Relaxed crystal structures

LaAu4Cd2 (I4/mmm), relaxed in r2SCAN:
{"group": "I4/mmm", "cell": {"a": 7.217, "c": 5.592}, "sites": [["La", "2a", 0, 0, 0], ["Au", "8h", 0.3053, 0.3053, 0], ["Cd", "4d", 0, 0.5, 0.25]]}

LaAu4Zn2 (I4/mmm), relaxed in r2SCAN:
{"group": "I4/mmm", "cell": {"a": 7.039, "c": 5.374}, "sites": [["La", "2a", 0, 0, 0], ["Au", "8h", 0.3019, 0.3019, 0], ["Zn", "4d", 0, 0.5, 0.25]]}

La4Pd8Au16H (P4/mmm), no spin, relaxed in r2SCAN:
{"group": "P4/mmm", "cell": {"a": 7.057, "c": 10.842}, "sites": [["H", "1a", 0, 0, 0], ["La", "2g", 0, 0, 0.2456], ["La", "1c", 0.5, 0.5, 0], ["La", "1d", 0.5, 0.5, 0.5], ["Au", "4j", 0.2024, 0.2024, 0], ["Au", "4k", 0.1968, 0.1968, 0.5], ["Au", "8r", 0.3024, 0.3024, 0.2503], ["Pd", "4i", 0, 0.5, 0.126], ["Pd", "4i", 0, 0.5, 0.3756]]}

TbTi2Ga4 (I4/mmm), relaxed in revTPSS:
{"group": "I4/mmm", "cell": {"a": 6.687, "c": 5.394}, "sites": [["Tb", "2a", 0, 0, 0], ["Ti", "4d", 0, 0.5, 0.25], ["Ga", "8h", 0.3039, 0.3039, 0]]}
